Relaxed crystal structures

Co2RhSn (F-43m), relaxed in r2SCAN:
{"group": "F-43m", "cell": {"a": 6.071}, "sites": [["Co", "4a", 0, 0, 0], ["Co", "4c", 0.25, 0.25, 0.25], ["Rh", "4b", 0.5, 0.5, 0.5], ["Sn", "4d", 0.75, 0.75, 0.75]]}

NbCo7 (Fm-3m), relaxed in r2SCAN:
{"group": "Fm-3m", "cell": {"a": 7.172}, "sites": [["Nb", "4a", 0, 0, 0], ["Co", "4b", 0.5, 0.5, 0.5], ["Co", "24d", 0, 0.25, 0.25]]}

Co3NbN4 (P-43m), relaxed in r2SCAN:
{"group": "P-43m", "cell": {"a": 4.469}, "sites": [["Nb", "1a", 0, 0, 0], ["Co", "3c", 0, 0.5, 0.5], ["N", "4e", 0.2534, 0.2534, 0.2534]]}

Co3Ni4Sn (Fmmm), relaxed in r2SCAN:
{"group": "Fmmm", "cell": {"a": 6.865, "b": 7.372, "c": 7.468}, "sites": [["Co", "4a", 0, 0, 0], ["Co", "8d", 0.25, 0, 0.25], ["Ni", "8c", 0, 0.25, 0.25], ["Ni", "8e", 0.25, 0.25, 0], ["Sn", "4b", 0, 0, 0.5]]}

NbCo4Pt3 (P-4m2), relaxed in r2SCAN:
{"group": "P-4m2", "cell": {"a": 3.829, "c": 7.335}, "sites": [["Nb", "1a", 0, 0, 0], ["Pt", "1b", 0.5, 0.5, 0], ["Co", "1c", 0.5, 0.5, 0.5], ["Co", "1d", 0, 0, 0.5], ["Pt", "2g", 0, 0.5, 0.2647], ["Co", "2g", 0, 0.5, 0.7284]]}

Co4Pt3Sn (P-4m2), relaxed in r2SCAN:
{"group": "P-4m2", "cell": {"a": 3.845, "c": 7.491}, "sites": [["Sn", "1a", 0, 0, 0], ["Pt", "1b", 0.5, 0.5, 0], ["Co", "1c", 0.5, 0.5, 0.5], ["Co", "1d", 0, 0, 0.5], ["Pt", "2g", 0, 0.5, 0.2727], ["Co", "2g", 0, 0.5, 0.7112]]}
